Relaxed crystal structures

MgIr7 (Fm-3m), relaxed in r2SCAN:
{"group": "Fm-3m", "cell": {"a": 7.697}, "sites": [["Mg", "4a", 0, 0, 0], ["Ir", "4b", 0.5, 0.5, 0.5], ["Ir", "24d", 0, 0.25, 0.25]]}

TcIr7 (Fm-3m), relaxed in r2SCAN:
{"group": "Fm-3m", "cell": {"a": 7.683}, "sites": [["Tc", "4a", 0, 0, 0], ["Ir", "4b", 0.5, 0.5, 0.5], ["Ir", "24d", 0, 0.25, 0.25]]}

ZrIr7 (Fm-3m), relaxed in r2SCAN:
{"group": "Fm-3m", "cell": {"a": 7.796}, "sites": [["Zr", "4a", 0, 0, 0], ["Ir", "4b", 0.5, 0.5, 0.5], ["Ir", "24d", 0, 0.25, 0.25]]}

LuIr7 (Fm-3m), relaxed in r2SCAN:
{"group": "Fm-3m", "cell": {"a": 7.816}, "sites": [["Lu", "4a", 0, 0, 0], ["Ir", "4b", 0.5, 0.5, 0.5], ["Ir", "24d", 0, 0.25, 0.25]]}

ScIr7 (Fm-3m), relaxed in r2SCAN:
{"group": "Fm-3m", "cell": {"a": 7.748}, "sites": [["Sc", "4a", 0, 0, 0], ["Ir", "4b", 0.5, 0.5, 0.5], ["Ir", "24d", 0, 0.25, 0.25]]}

Ir7Sn (Fm-3m), relaxed in r2SCAN:
{"group": "Fm-3m", "cell": {"a": 7.792}, "sites": [["Sn", "4a", 0, 0, 0], ["Ir", "4b", 0.5, 0.5, 0.5], ["Ir", "24d", 0, 0.25, 0.25]]}

LaIr7 (Fm-3m), relaxed in r2SCAN:
{"group": "Fm-3m", "cell": {"a": 7.944}, "sites": [["La", "4a", 0, 0, 0], ["Ir", "4b", 0.5, 0.5, 0.5], ["Ir", "24d", 0, 0.25, 0.25]]}
